Relaxed point defects in Ti5Al2N2C (R3m)

Each is one defect in a periodic cell, named by the atoms that it adds and removes. Nearby atoms may have rearranged, and its site needn't be the most stable one. Unless it was free, the lattice is the bulk crystal's, which may come from another functional.

One N vacancy (Al18C9N17Ti45), relaxed in r2SCAN:
89
Lattice="-3.0117 3.4776 16.02 -7.5293 -4.347 16.02 -1.5059 -0.8694 32.04" pbc="T T T"
Ti -3.012 -1.739 6.848
Ti -1.507 0.868 6.849
N -1.506 -0.87 8.002
Al -3.019 -1.743 11.379
Al -1.499 0.868 11.384
Ti -3.018 -0.012 13.643
Ti -4.519 -2.609 13.666
C -6.023 -3.478 14.77
C -4.517 -0.87 14.769
C -1.503 -0.868 14.78
C -3.008 1.737 14.767
Ti -7.522 -4.343 16.036
Ti -2.997 -1.731 16.042
Ti -4.518 0.861 16.037
Ti -1.552 0.896 15.995
N -4.518 -2.608 17.313
N -3.007 0.001 17.303
Ti -6.013 -3.472 18.41
Ti -4.516 -0.879 18.408
Ti -1.537 -0.887 18.437
Ti -2.992 1.729 18.386
Al -7.528 -4.346 20.629
Al -6.029 -1.736 20.634
Al -3.006 -1.736 20.634
Al -4.517 0.865 20.629
Ti -6.025 -3.478 22.866
Ti -7.529 -0.871 22.858
Ti -4.518 -0.869 22.865
Ti -1.508 -0.871 22.858
Ti -3.014 1.738 22.868
N -7.529 -2.608 24.02
N -4.517 -2.608 24.018
N -6.022 -0.001 24.019
N -3.012 0 24.02
Ti -7.529 -4.347 25.166
Ti -6.022 -1.738 25.167
Ti -3.011 -1.738 25.164
Ti -4.516 0.869 25.169
Al -6.029 -3.481 27.403
Al -7.529 -0.861 27.398
Al -4.521 -0.869 27.402
Al -1.502 -0.867 27.402
Al -3.01 1.746 27.404
Ti -7.53 -4.347 29.69
Ti -9.028 -1.729 29.663
Ti -6.031 -1.729 29.663
Ti -3.014 -1.74 29.683
Ti -4.531 0.87 29.663
C -7.53 -2.612 30.8
C -4.521 -2.61 30.788
C -6.024 0 30.789
C -3.012 0.004 30.787
Ti -5.978 -3.451 32.014
Ti -3.012 1.685 32.015
Ti -7.53 -0.886 32.062
Ti -4.525 -0.866 32.057
N -9.034 -1.743 33.322
N -6.025 -1.744 33.323
N -3.012 -1.739 33.342
N -4.514 0.873 33.323
Ti -4.534 -2.617 34.405
Ti -6.032 0.006 34.428
Ti -3.01 0.022 34.406
Ti -7.529 -2.569 34.456
Al -4.521 -0.867 36.649
Al -9.029 -3.482 36.656
Al -6.033 -3.483 36.655
Al -7.53 -0.876 36.654
Ti -7.531 -2.607 38.878
Ti -6.023 -0.001 38.885
N -7.529 -4.347 40.036
N -9.035 -1.738 40.04
N -6.023 -1.737 40.039
N -4.518 0.87 40.04
Ti -9.034 -3.478 41.185
Ti -6.023 -3.477 41.181
Ti -7.528 -0.869 41.187
Ti -4.517 -0.868 41.189
Al -7.522 -2.612 43.418
Al -6.024 -0.003 43.422
Ti -9.023 -3.477 45.683
Ti -7.525 -0.881 45.683
C -9.039 -1.737 46.82
Ti -7.544 -2.6 48.082
N -9.038 -3.474 49.342
N -7.534 -0.868 49.343
Ti -9.001 -1.758 50.476
Al -10.541 -2.601 52.676
Ti -10.541 -2.607 57.205
